Relaxed point defects in ScBe3N3 (P63/mmc)

Each is one defect in a periodic cell, named by the atoms that it adds and removes. Nearby atoms may have rearranged, and its site needn't be the most stable one. Unless it was free, the lattice is the bulk crystal's, which may come from another functional.

One Sc vacancy (Be54N54Sc17, charge -2, atomic moments summing to 0.7 μB), loosely relaxed in r2SCAN:
125
Lattice="8.9066 0 0 4.4533 7.7133 0 0 0 14.8953" pbc="T T T"
Sc 6.024 0 0
Sc 7.466 2.502 -0.001
Sc 4.452 2.572 0.007
Sc 11.918 5.221 0
Sc 7.335 7.712 -0.001
N 4.45 0.852 1.344
N 2.963 3.43 1.344
N 5.933 3.427 1.347
N 10.394 6.002 1.349
N 8.902 3.418 1.354
N 7.411 6.002 1.352
N 1.531 0.886 1.492
N 7.373 0.885 1.485
N 4.451 5.945 1.483
Be 8.912 1.622 2.025
Be 7.391 4.27 2.045
Be 10.429 4.271 2.046
Be 5.86 6.909 2.025
Be 8.912 6.901 2.045
Be 11.962 6.909 2.027
Be 2.983 1.725 2.068
Be 5.931 1.73 2.07
Be 4.462 4.275 2.07
Be 1.491 0.862 3.499
Be 7.401 0.863 3.507
Be 4.446 5.981 3.51
Be 8.902 3.413 3.62
Be 7.405 6.005 3.623
Be 10.399 6.006 3.636
Be 4.449 0.861 3.744
N 2.982 1.723 3.727
N 5.917 1.723 3.727
N 8.903 1.715 3.697
Be 2.969 3.425 3.744
Be 5.928 3.424 3.744
N 4.45 4.266 3.727
N 7.417 4.283 3.701
N 10.388 4.284 3.703
N 5.936 6.854 3.697
N 8.903 6.857 3.702
N 11.871 6.855 3.698
Be 8.903 1.692 5.342
Be 5.915 6.868 5.342
Be 11.891 6.868 5.343
Be 2.936 1.697 5.368
Be 5.962 1.698 5.367
Be 4.45 4.317 5.367
Be 7.439 4.296 5.364
Be 10.366 4.295 5.365
Be 8.901 6.833 5.364
N 4.449 0.848 6.077
N 1.481 0.856 6.103
N 7.418 0.856 6.103
N 2.959 3.43 6.077
N 5.939 3.43 6.077
N 8.903 3.436 6.093
N 4.45 5.998 6.102
N 7.426 5.994 6.091
N 10.38 5.995 6.091
Sc 0.001 0.001 7.446
Sc 2.966 0.001 7.447
Sc 5.939 0.002 7.446
Sc 1.483 2.57 7.447
Sc 4.452 2.573 7.429
Sc 7.422 2.572 7.446
Sc 2.971 5.146 7.444
Sc 5.936 5.148 7.445
Sc 8.905 5.145 7.462
N 2.979 1.723 8.802
N 5.933 1.722 8.8
N 8.909 1.719 8.789
N 4.457 4.282 8.799
N 7.42 4.287 8.814
N 10.401 4.287 8.814
N 5.941 6.861 8.789
N 8.91 6.868 8.814
N 11.878 6.861 8.788
Be 1.467 0.849 9.549
Be 7.444 0.848 9.55
Be 4.458 0.883 9.528
Be 2.993 3.423 9.527
Be 5.92 3.42 9.528
Be 8.91 3.4 9.524
Be 7.398 6.019 9.524
Be 10.424 6.02 9.524
Be 4.455 6.025 9.55
Be 7.431 4.292 11.149
Be 10.391 4.291 11.149
Be 8.91 6.856 11.149
N 1.488 0.862 11.194
N 4.456 0.86 11.19
N 7.424 0.862 11.195
N 2.971 3.432 11.19
N 5.942 3.433 11.191
N 8.91 3.451 11.165
N 4.457 6.001 11.196
N 7.442 5.994 11.165
N 10.377 5.993 11.165
Be 2.96 1.711 11.255
Be 5.954 1.712 11.269
Be 4.458 4.304 11.274
Be 8.913 1.736 11.382
Be 5.958 6.854 11.384
Be 11.869 6.854 11.393
Be 4.448 0.817 12.848
Be 2.93 3.443 12.847
Be 5.967 3.446 12.848
Be 8.898 3.443 12.823
Be 7.428 5.985 12.822
Be 10.376 5.991 12.824
Be 1.396 0.809 12.865
Be 7.5 0.808 12.867
Be 4.448 6.094 12.868
N 8.908 1.773 13.409
N 5.987 6.833 13.407
N 11.828 6.831 13.399
N 2.964 1.713 13.545
N 5.95 1.715 13.541
N 4.456 4.298 13.54
N 7.425 4.289 13.546
N 10.398 4.288 13.547
N 8.909 6.864 13.548
Sc 10.346 2.501 14.894
Sc 8.906 5.143 14.886
Sc 5.895 5.219 14.894

One interstitial N atom (Be54N55Sc18, charge +1), loosely relaxed in r2SCAN:
127
Lattice="8.9066 0 0 4.4533 7.7133 0 0 0 14.8953" pbc="T T T"
Sc 5.92 5.185 0.006
Sc 8.9 5.155 0.026
Sc 8.857 0.062 0.097
N 7.089 1.038 1.156
N 4.404 0.88 1.33
N 5.916 3.45 1.336
N 8.925 3.396 1.345
N 1.559 0.902 1.354
N 2.971 3.446 1.353
N 4.441 5.971 1.359
N 7.424 5.995 1.379
N 10.42 6.007 1.353
N 7.921 0.633 2.013
Be 5.72 1.779 2.039
Be 2.999 1.686 2.067
Be 7.43 4.226 2.073
Be 4.468 4.266 2.08
Be 10.408 4.274 2.083
Be 5.96 6.857 2.116
Be 8.95 6.872 2.083
Be 9.319 1.852 2.185
Be 11.906 6.431 2.224
Be 7.458 0.765 3.621
N 3.011 1.694 3.74
N 5.972 1.666 3.684
Be 2.996 3.404 3.729
N 4.485 4.24 3.738
N 7.436 4.261 3.728
N 10.408 4.26 3.745
Be 7.449 5.975 3.687
N 8.92 6.835 3.736
Be 4.481 0.832 3.799
N 9.032 1.752 3.778
Be 5.97 3.392 3.757
Be 8.922 3.451 3.838
N 11.891 6.708 3.806
N 5.963 6.832 3.755
Be 1.562 0.823 3.904
Be 4.51 5.941 3.911
Be 10.372 5.957 3.899
Be 5.986 1.68 5.349
Be 3.019 1.719 5.389
Be 8.908 1.689 5.408
Be 4.476 4.217 5.387
Be 10.429 4.239 5.396
Be 7.418 4.283 5.38
Be 5.993 6.82 5.404
Be 8.886 6.844 5.387
Be 11.895 6.835 5.421
N 1.508 0.835 6.067
N 4.473 0.838 6.071
N 7.439 0.835 6.092
N 2.988 3.404 6.094
N 5.956 3.403 6.076
N 8.918 3.409 6.079
N 4.479 5.969 6.068
N 7.437 5.98 6.106
N 10.399 5.976 6.076
Sc 4.477 2.553 7.448
Sc 7.436 2.555 7.444
Sc 8.923 5.126 7.446
Sc 4.469 7.697 7.448
Sc 10.403 7.7 7.443
Sc 1.501 2.554 7.452
Sc 2.987 5.123 7.451
Sc 5.953 5.123 7.455
Sc 7.439 7.7 7.456
N 2.987 1.707 8.793
N 5.956 1.705 8.786
N 8.923 1.707 8.795
N 4.47 4.278 8.797
N 7.441 4.275 8.795
N 10.408 4.278 8.804
N 5.952 6.85 8.803
N 11.889 6.849 8.792
N 8.925 6.85 8.793
Be 1.491 0.857 9.513
Be 4.469 0.859 9.513
Be 7.423 0.859 9.511
Be 2.989 3.414 9.504
Be 5.948 3.417 9.51
Be 8.905 3.423 9.506
Be 4.457 6.002 9.51
Be 7.433 5.995 9.513
Be 10.395 6.007 9.506
Be 8.908 1.717 11.148
N 2.975 3.435 11.145
N 5.939 3.44 11.149
N 8.914 3.437 11.148
Be 4.45 4.299 11.13
Be 10.398 4.287 11.091
N 10.395 6.004 11.147
Be 5.935 6.86 11.129
Be 11.876 6.859 11.147
N 1.484 0.861 11.157
N 4.453 0.863 11.152
N 7.429 0.863 11.154
Be 2.96 1.716 11.16
Be 5.939 1.717 11.203
Be 7.422 4.29 11.162
N 4.457 6.011 11.154
N 7.422 6.009 11.157
Be 8.905 6.86 11.161
Be 1.463 0.845 12.811
Be 7.452 0.843 12.793
Be 4.404 0.895 12.781
Be 2.969 3.447 12.783
Be 5.878 3.472 12.777
Be 8.96 3.463 12.78
Be 4.453 6.042 12.811
Be 7.411 6.013 12.804
Be 10.394 5.967 12.782
N 2.964 1.726 13.497
N 5.914 1.742 13.475
N 8.911 1.734 13.521
N 4.454 4.311 13.51
N 7.423 4.337 13.495
N 10.394 4.307 13.516
N 8.884 6.849 13.501
N 11.876 6.88 13.516
N 5.9 6.889 13.557
Sc 7.401 2.665 14.725
Sc 10.404 2.595 14.848
Sc 11.877 5.166 14.849
Sc 10.307 7.706 14.752
Sc 2.939 0.014 14.893
Sc 4.422 2.601 14.865

One interstitial N atom (Be54N55Sc18, charge +3), loosely relaxed in r2SCAN:
127
Lattice="8.9066 0 0 4.4533 7.7133 0 0 0 14.8953" pbc="T T T"
Sc 2.974 0.008 0.005
Sc 8.908 5.155 0.015
Sc 11.873 5.154 0
Sc 10.387 7.711 0.01
N 1.474 0.861 1.323
N 4.448 0.863 1.342
N 7.423 0.863 1.327
N 2.959 3.427 1.334
N 5.937 3.427 1.333
N 8.904 3.423 1.328
N 4.451 6.009 1.34
N 7.415 6.005 1.348
N 10.388 6.003 1.354
Be 2.965 1.725 2.048
Be 5.94 1.727 2.05
Be 8.906 1.72 2.047
Be 4.454 4.286 2.053
Be 7.419 4.283 2.05
Be 10.392 4.282 2.053
Be 5.934 6.865 2.052
Be 8.903 6.864 2.053
Be 11.88 6.867 2.051
Be 4.455 0.859 3.644
Be 7.425 6.009 3.644
Be 10.39 6.01 3.634
Be 1.483 0.866 3.676
Be 7.425 0.865 3.678
N 2.965 1.717 3.691
N 5.935 1.718 3.692
N 8.903 1.716 3.693
Be 2.967 3.434 3.67
Be 5.942 3.433 3.673
Be 8.908 3.431 3.677
N 4.45 4.29 3.701
N 7.419 4.288 3.69
N 10.388 4.288 3.691
Be 4.454 6.01 3.651
N 5.933 6.861 3.695
N 8.903 6.86 3.686
N 11.874 6.861 3.693
Be 3.02 1.711 5.319
Be 5.89 1.708 5.324
Be 8.905 1.719 5.328
Be 4.453 4.294 5.347
Be 7.418 4.339 5.32
Be 10.392 4.345 5.319
Be 5.962 6.826 5.326
Be 11.849 6.829 5.326
Be 8.908 6.856 5.317
N 1.467 0.865 6.084
N 4.448 0.869 6.056
N 7.429 0.863 6.082
N 2.986 3.436 6.081
N 5.919 3.434 6.079
N 8.903 3.424 6.072
N 4.449 5.995 6.093
N 7.412 5.993 6.054
N 10.394 5.995 6.057
Sc 1.551 2.622 7.295
Sc 7.358 2.62 7.305
Sc 4.455 7.654 7.321
Sc 8.91 5.162 7.397
Sc 7.435 7.705 7.38
Sc 10.378 7.709 7.385
Sc 4.462 2.579 7.476
Sc 5.942 5.147 7.472
Sc 11.874 5.15 7.471
N 2.962 1.683 8.789
N 5.957 1.685 8.793
N 8.921 1.979 8.79
N 4.457 4.287 8.818
N 7.441 4.289 8.793
N 10.373 4.295 8.794
N 5.981 6.853 8.782
N 8.908 6.857 8.799
N 11.835 6.858 8.785
Be 4.458 0.859 9.524
N 8.919 1.035 9.479
Be 2.932 3.402 9.543
Be 5.975 3.402 9.544
Be 4.451 6.014 9.55
Be 7.451 5.992 9.53
Be 10.377 5.99 9.525
Be 8.913 3.789 9.602
Be 1.936 0.589 9.654
Be 6.993 0.592 9.653
Be 4.452 4.29 11.133
N 1.553 0.835 11.205
N 7.357 0.837 11.212
N 4.455 0.864 11.183
N 2.977 3.445 11.186
N 5.934 3.443 11.188
N 8.91 3.456 11.189
N 4.456 6.003 11.191
N 7.431 6.001 11.183
N 10.39 6.002 11.183
Be 8.908 6.858 11.203
Be 3.012 1.765 11.342
Be 5.894 1.762 11.329
Be 7.396 4.295 11.288
Be 10.415 4.295 11.283
Be 5.935 6.804 11.367
Be 11.877 6.806 11.363
Be 8.894 1.765 11.521
Be 4.455 0.825 12.835
Be 2.99 3.469 12.833
Be 5.916 3.465 12.833
Be 8.909 3.519 12.841
Be 4.452 5.962 12.839
Be 7.462 6.008 12.837
Be 10.356 6.007 12.838
Be 1.517 0.839 12.859
Be 7.381 0.837 12.862
N 8.908 1.716 13.414
N 2.97 1.715 13.494
N 5.937 1.714 13.504
N 4.454 4.297 13.546
N 7.429 4.304 13.513
N 10.388 4.303 13.515
N 5.944 6.863 13.492
N 8.908 6.863 13.533
N 11.87 6.862 13.496
Sc 8.904 0.002 14.882
Sc 1.487 2.578 14.878
Sc 4.45 2.581 14.885
Sc 7.424 2.586 14.877
Sc 5.942 5.147 14.891

One interstitial N atom (Be54N55Sc18, charge -1), loosely relaxed in r2SCAN:
127
Lattice="8.9066 0 0 4.4533 7.7133 0 0 0 14.8953" pbc="T T T"
Sc 7.366 2.561 0.014
Sc 5.898 5.1 0.012
Sc 8.875 5.122 -0.001
Sc 11.844 5.123 0.01
Sc 10.362 7.696 0.011
Sc 13.313 7.686 0.018
Sc 10.292 2.578 0.178
Sc 7.376 7.629 0.17
N 4.432 0.833 1.409
N 7.385 0.839 1.392
N 2.938 3.422 1.416
N 5.878 3.393 1.375
N 8.827 3.439 1.449
N 7.391 5.929 1.446
N 4.419 5.976 1.393
N 10.363 5.983 1.381
N 1.414 0.816 1.487
Be 2.986 1.722 2.107
Be 5.892 1.709 2.08
Be 8.819 1.666 2.117
Be 4.428 4.249 2.079
Be 7.378 4.261 2.09
Be 10.372 4.33 2.114
Be 5.856 6.805 2.115
Be 8.931 6.819 2.113
Be 11.841 6.837 2.099
Be 1.462 0.844 3.592
Be 4.439 0.844 3.718
N 2.952 1.703 3.741
N 5.913 1.702 3.744
N 8.874 1.701 3.747
Be 2.95 3.423 3.706
Be 5.917 3.417 3.73
Be 8.88 3.421 3.658
N 4.431 4.269 3.743
N 7.391 4.267 3.746
Be 7.401 5.981 3.661
N 5.911 6.833 3.747
Be 7.395 0.849 3.758
N 10.369 4.278 3.751
Be 4.433 5.981 3.754
Be 10.378 5.993 3.831
N 8.889 6.84 3.751
N 11.855 6.844 3.753
Be 2.946 1.702 5.381
Be 5.919 1.712 5.386
Be 8.919 1.712 5.38
Be 4.441 4.27 5.386
Be 7.42 4.283 5.38
Be 10.376 4.258 5.391
Be 5.942 6.868 5.38
Be 8.875 6.855 5.392
Be 11.881 6.859 5.396
N 1.485 0.856 6.116
N 4.45 0.854 6.104
N 7.424 0.853 6.1
N 2.966 3.425 6.106
N 5.935 3.425 6.102
N 8.909 3.424 6.111
N 4.451 6.001 6.1
N 7.421 6.001 6.11
N 10.39 5.997 6.087
Sc 7.434 2.575 7.447
Sc 5.946 5.15 7.446
Sc 0.022 0.011 7.457
Sc 2.974 0.006 7.462
Sc 5.946 0.007 7.45
Sc 1.494 2.573 7.463
Sc 4.46 2.575 7.454
Sc 2.981 5.145 7.451
Sc 8.911 5.145 7.456
N 2.987 1.725 8.787
N 5.969 1.728 8.811
N 8.926 1.724 8.821
N 4.482 4.305 8.814
N 7.436 4.293 8.803
N 10.401 4.302 8.802
N 5.956 6.869 8.821
N 8.926 6.857 8.801
N 11.896 6.869 8.801
Be 7.483 0.848 9.524
Be 4.472 0.861 9.494
Be 2.982 3.44 9.495
Be 8.901 3.427 9.535
Be 5.99 3.456 9.51
Be 7.418 5.995 9.535
Be 10.421 6.015 9.523
Be 4.477 6.057 9.524
Be 1.541 0.889 9.578
Be 5.998 1.717 11.027
Be 4.487 4.334 11.022
N 4.571 0.825 11.084
N 3 3.544 11.085
Be 10.409 4.304 11.12
Be 8.933 6.859 11.116
N 1.534 0.886 11.245
N 7.47 0.867 11.171
Be 8.945 1.72 11.213
N 5.965 3.444 11.158
N 8.933 3.439 11.187
N 4.486 6.035 11.171
N 7.445 6.017 11.187
N 10.409 6.009 11.176
Be 5.964 6.886 11.217
Be 11.896 6.867 11.225
Be 7.449 4.3 11.262
Be 3.073 1.77 11.363
Be 4.671 0.882 12.715
Be 3.106 3.598 12.715
Be 7.421 0.893 12.845
Be 5.947 3.43 12.81
Be 8.958 3.398 12.849
Be 4.484 5.98 12.844
Be 10.383 5.995 12.833
Be 7.423 6.058 12.848
Be 1.352 0.785 12.93
N 3.477 2 13.008
N 6.005 1.685 13.546
N 7.421 4.286 13.533
N 4.46 4.358 13.55
N 11.851 6.842 13.542
N 8.836 1.688 13.56
N 10.395 4.262 13.568
N 5.882 6.81 13.558
N 8.888 6.874 13.568
N 2.568 1.493 13.914
Sc 4.348 2.514 14.811

One interstitial N atom (Be54N55Sc18, charge +2, atomic moments summing to 0.7 μB), loosely relaxed in r2SCAN:
127
Lattice="8.9066 0 0 4.4533 7.7133 0 0 0 14.8953" pbc="T T T"
Sc 2.96 0.008 0.018
Sc 8.91 5.146 0.037
Sc 5.933 5.163 0.023
N 7.121 1.04 1.224
N 1.544 0.897 1.347
N 4.434 0.878 1.339
N 5.927 3.427 1.339
N 8.933 3.395 1.348
N 2.977 3.439 1.354
N 4.438 5.973 1.352
N 7.43 5.994 1.377
N 10.43 6.002 1.35
N 7.947 0.595 1.981
Be 3.001 1.696 2.077
Be 5.681 1.825 2.102
Be 7.435 4.226 2.087
Be 4.462 4.256 2.09
Be 10.408 4.275 2.087
Be 5.943 6.861 2.107
Be 8.961 6.872 2.095
Be 9.332 1.894 2.186
Be 11.897 6.41 2.219
N 2.996 1.698 3.743
N 5.953 1.686 3.717
N 4.473 4.252 3.743
N 7.431 4.272 3.736
N 10.402 4.263 3.746
Be 7.439 5.984 3.689
N 5.952 6.838 3.749
N 8.912 6.838 3.742
Be 4.464 0.829 3.836
Be 7.433 0.807 3.812
N 8.992 1.744 3.767
Be 2.988 3.409 3.75
Be 5.965 3.418 3.812
N 11.879 6.739 3.794
Be 1.548 0.822 3.912
Be 8.911 3.461 3.866
Be 4.506 5.954 3.916
Be 10.361 5.963 3.905
Be 3.003 1.725 5.394
Be 5.948 1.701 5.375
Be 8.921 1.703 5.411
Be 4.46 4.233 5.393
Be 10.428 4.245 5.397
Be 7.418 4.298 5.385
Be 5.987 6.821 5.397
Be 8.88 6.84 5.39
Be 11.889 6.819 5.421
N 7.439 0.836 6.049
N 1.499 0.84 6.059
N 4.465 0.843 6.068
N 2.983 3.41 6.092
N 5.948 3.409 6.07
N 8.917 3.41 6.069
N 4.47 5.977 6.065
N 7.429 5.985 6.105
N 10.398 5.979 6.071
Sc 7.431 2.56 7.443
Sc 8.917 5.13 7.448
Sc 4.469 7.698 7.448
Sc 10.399 7.701 7.443
Sc 1.498 2.557 7.456
Sc 4.471 2.554 7.454
Sc 2.981 5.126 7.457
Sc 5.952 5.126 7.457
Sc 7.438 7.701 7.457
N 2.982 1.71 8.796
N 5.955 1.705 8.784
N 8.917 1.707 8.787
N 4.466 4.279 8.798
N 7.438 4.275 8.794
N 10.403 4.279 8.8
N 5.948 6.853 8.798
N 8.925 6.851 8.793
N 11.888 6.853 8.787
Be 1.488 0.855 9.504
Be 4.467 0.854 9.505
Be 7.425 0.857 9.503
Be 2.983 3.419 9.502
Be 5.949 3.419 9.505
Be 8.905 3.423 9.502
Be 4.458 6 9.503
Be 7.433 5.994 9.506
Be 10.395 6.004 9.502
N 1.488 0.859 11.148
N 4.457 0.861 11.144
N 7.43 0.86 11.147
Be 2.966 1.716 11.118
Be 8.909 1.714 11.127
N 2.976 3.432 11.139
N 5.942 3.435 11.144
N 8.915 3.433 11.144
Be 4.452 4.291 11.108
Be 7.424 4.285 11.136
Be 10.399 4.283 11.079
N 4.459 6.007 11.148
N 10.398 6.002 11.144
Be 5.938 6.858 11.101
Be 8.909 6.859 11.134
Be 11.878 6.857 11.123
Be 5.942 1.714 11.162
N 7.425 6.006 11.152
Be 1.503 0.86 12.789
Be 4.407 0.893 12.77
Be 7.437 0.85 12.781
Be 2.973 3.438 12.775
Be 5.888 3.468 12.77
Be 8.957 3.469 12.773
Be 4.467 5.997 12.791
Be 7.422 6.005 12.798
Be 10.384 5.952 12.775
N 2.975 1.717 13.504
N 5.931 1.732 13.495
N 8.912 1.724 13.523
N 4.463 4.303 13.51
N 7.428 4.333 13.514
N 10.395 4.299 13.513
N 8.891 6.85 13.518
N 11.884 6.88 13.532
N 5.925 6.878 13.554
Sc 7.418 2.668 14.724
Sc 10.309 7.69 14.744
Sc 0.03 0.009 14.856
Sc 1.51 2.588 14.85
Sc 4.435 2.592 14.862
Sc 2.973 5.14 14.851

One interstitial Be atom (Be55N54Sc18, charge +2), relaxed in r2SCAN:
127
Lattice="8.9066 0 0 4.4533 7.7133 0 0 0 14.8953" pbc="T T T"
Sc 4.455 2.571 0.022
N 1.472 0.85 1.321
N 7.427 0.85 1.322
N 4.451 6.007 1.321
N 4.452 0.844 1.368
N 2.958 3.431 1.371
N 5.944 3.431 1.374
N 8.905 3.421 1.362
N 7.416 6 1.364
N 10.393 6 1.361
Be 8.903 1.775 1.996
Be 7.423 4.284 2.037
Be 10.391 4.285 2.038
Be 5.989 6.823 1.995
Be 11.821 6.824 1.994
Be 8.908 6.856 2.038
Be 2.924 1.686 2.063
Be 5.982 1.684 2.063
Be 4.451 4.339 2.062
Be 4.45 7.71 3.347
Be 4.455 0.863 3.608
Be 2.975 3.425 3.602
Be 5.933 3.425 3.591
N 8.906 1.615 3.705
N 3 1.731 3.724
N 5.902 1.731 3.724
Be 8.909 3.456 3.689
N 4.452 4.243 3.724
N 7.413 4.278 3.694
N 10.396 4.279 3.695
Be 7.448 5.987 3.681
Be 10.373 5.988 3.685
N 5.853 6.902 3.704
N 8.905 6.861 3.696
N 11.957 6.902 3.703
Be 1.63 0.941 4.082
Be 7.278 0.946 4.086
Be 4.458 5.828 4.087
Be 7.397 4.27 5.34
Be 10.414 4.273 5.342
Be 8.907 6.879 5.343
Be 3.089 1.783 5.386
Be 5.812 1.786 5.385
Be 8.907 1.755 5.4
Be 4.454 4.137 5.384
Be 5.974 6.835 5.4
Be 11.841 6.835 5.399
N 1.492 0.86 5.972
N 7.415 0.86 5.972
N 8.906 3.41 6.035
N 4.453 5.991 5.971
N 7.407 6.005 6.035
N 10.404 6.005 6.033
N 4.452 0.877 6.093
N 2.986 3.416 6.093
N 5.919 3.416 6.095
Sc 2.974 0.002 7.435
Sc 5.93 0.001 7.436
Sc 1.492 2.572 7.436
Sc 7.414 2.574 7.436
Sc 2.968 5.132 7.437
Sc 5.937 5.133 7.436
Sc 8.904 5.141 7.402
Sc 4.455 7.712 7.433
Sc 4.451 2.569 7.514
N 8.911 1.707 8.749
N 5.934 6.866 8.75
N 11.889 6.865 8.745
N 2.961 1.709 8.794
N 5.954 1.708 8.791
N 4.457 4.303 8.792
N 7.428 4.289 8.759
N 10.393 4.29 8.758
N 8.911 6.858 8.757
Be 4.454 0.835 9.519
Be 1.481 0.855 9.504
Be 7.427 0.855 9.503
Be 2.951 3.439 9.518
Be 5.957 3.438 9.517
Be 8.907 3.44 9.503
Be 4.455 6.005 9.503
Be 7.434 5.993 9.503
Be 10.382 5.994 9.502
N 1.486 0.859 11.147
N 7.427 0.859 11.146
Be 2.967 1.712 11.137
Be 5.939 1.712 11.139
N 8.91 3.431 11.148
Be 4.453 4.286 11.139
N 4.457 6.003 11.146
N 7.426 6.002 11.148
N 10.395 6.002 11.147
N 4.457 0.858 11.155
Be 8.906 1.713 11.182
N 2.971 3.431 11.154
N 5.942 3.431 11.154
Be 7.423 4.285 11.198
Be 10.39 4.285 11.2
Be 5.937 6.856 11.182
Be 8.906 6.854 11.201
Be 11.875 6.855 11.184
Be 1.49 0.86 12.792
Be 4.453 0.878 12.802
Be 7.419 0.86 12.791
Be 2.988 3.416 12.802
Be 5.922 3.419 12.802
Be 8.909 3.423 12.799
Be 4.455 5.995 12.791
Be 7.419 6.003 12.799
Be 10.396 6.002 12.798
N 2.979 1.72 13.524
N 5.935 1.72 13.523
N 8.91 1.722 13.503
N 4.458 4.281 13.523
N 7.429 4.289 13.515
N 10.394 4.288 13.513
N 5.946 6.856 13.503
N 8.911 6.857 13.513
N 11.875 6.857 13.5
Sc -0.001 0 14.854
Sc 2.97 0.006 14.858
Sc 5.937 0.006 14.856
Sc 1.491 2.569 14.857
Sc 7.416 2.568 14.854
Sc 2.973 5.137 14.855
Sc 5.933 5.137 14.854
Sc 8.908 5.141 14.861

One interstitial Sc atom (Be54N54Sc19, charge +3), loosely relaxed in r2SCAN:
127
Lattice="8.9066 0 0 4.4533 7.7133 0 0 0 14.8953" pbc="T T T"
Sc 2.922 0.014 0.045
Sc 4.452 2.57 0.001
Sc 3.006 5.18 0.049
Sc 7.434 2.519 0.052
N 7.269 0.708 1.297
N 1.433 1.062 1.303
N 8.949 3.505 1.316
N 4.651 5.93 1.299
N 7.47 5.922 1.317
N 10.298 5.996 1.318
N 4.391 0.849 1.378
N 5.977 3.377 1.378
N 2.99 3.483 1.379
Be 2.949 1.722 2.056
Be 5.933 1.692 2.056
Be 7.547 4.248 2.067
Be 4.464 4.3 2.056
Be 10.36 4.411 2.068
Be 8.814 6.763 2.068
Be 9.408 2.236 2.188
Be 6.143 6.156 2.188
Be 11.167 7.033 2.188
Sc 4.453 7.708 2.541
Be 4.443 0.858 3.591
Be 2.975 3.436 3.587
Be 5.943 3.418 3.581
N 2.994 1.732 3.726
N 5.903 1.725 3.724
N 8.947 1.734 3.727
N 4.454 4.246 3.724
N 7.418 4.278 3.732
N 10.392 4.282 3.733
N 5.933 6.802 3.728
N 8.902 6.857 3.734
N 11.831 6.881 3.724
Be 8.904 3.5 4.013
Be 7.487 5.969 4.014
Be 10.334 5.96 4.016
Be 1.639 0.898 4.128
Be 7.31 0.976 4.128
Be 4.416 5.84 4.134
Be 8.937 1.733 5.407
Be 3.098 1.794 5.378
Be 5.798 1.788 5.377
Be 4.458 4.121 5.376
Be 7.326 4.234 5.37
Be 10.481 4.226 5.37
Be 5.94 6.817 5.407
Be 11.842 6.874 5.405
Be 8.911 6.962 5.371
N 1.494 0.847 5.964
N 7.426 0.868 5.962
N 8.914 3.411 5.997
N 4.44 5.998 5.962
N 7.406 6 5.997
N 10.399 6.012 5.996
N 4.453 0.881 6.102
N 2.99 3.414 6.103
N 5.916 3.415 6.102
Sc 2.968 0.002 7.435
Sc 5.931 0.007 7.447
Sc 1.492 2.568 7.446
Sc 7.415 2.569 7.436
Sc 2.971 5.138 7.436
Sc 5.93 5.131 7.447
Sc 8.905 5.138 7.382
Sc 4.453 7.71 7.437
Sc 4.451 2.566 7.517
N 8.913 1.71 8.74
N 7.435 4.294 8.733
N 10.389 4.294 8.734
N 5.936 6.863 8.741
N 8.913 6.851 8.734
N 11.887 6.865 8.74
N 2.96 1.708 8.786
N 5.96 1.71 8.785
N 4.457 4.307 8.783
Be 4.446 0.824 9.512
Be 1.484 0.853 9.498
Be 7.43 0.858 9.499
Be 5.972 3.438 9.512
Be 8.906 3.45 9.496
Be 2.946 3.453 9.512
Be 4.452 6.004 9.498
Be 7.443 5.99 9.495
Be 10.375 5.987 9.496
N 1.491 0.86 11.133
N 4.452 0.859 11.14
N 7.425 0.862 11.134
Be 2.969 1.723 11.113
Be 5.93 1.709 11.115
N 2.975 3.436 11.14
N 5.945 3.427 11.14
N 8.911 3.43 11.133
Be 4.461 4.279 11.117
N 4.456 6 11.133
N 7.425 6.002 11.133
N 10.396 6.003 11.133
Be 8.91 1.711 11.169
Be 7.421 4.288 11.217
Be 10.389 4.282 11.214
Be 5.935 6.854 11.169
Be 8.91 6.856 11.215
Be 11.875 6.86 11.171
Be 1.537 0.869 12.766
Be 4.41 0.879 12.788
Be 7.389 0.897 12.767
Be 5.947 3.378 12.788
Be 8.866 3.407 12.775
Be 3.01 3.459 12.789
Be 4.44 5.949 12.766
Be 7.425 6.048 12.774
Be 10.429 5.974 12.774
N 2.98 1.718 13.518
N 5.939 1.723 13.519
N 8.911 1.726 13.484
N 7.444 4.239 13.478
N 4.454 4.284 13.517
N 10.428 4.328 13.48
N 5.954 6.856 13.481
N 8.86 6.868 13.478
N 11.871 6.855 13.482
Sc 4.453 7.706 14.69
Sc 10.41 2.629 14.769
Sc 5.974 5.095 14.769
Sc 8.905 5.137 14.788
Sc 10.332 7.704 14.768
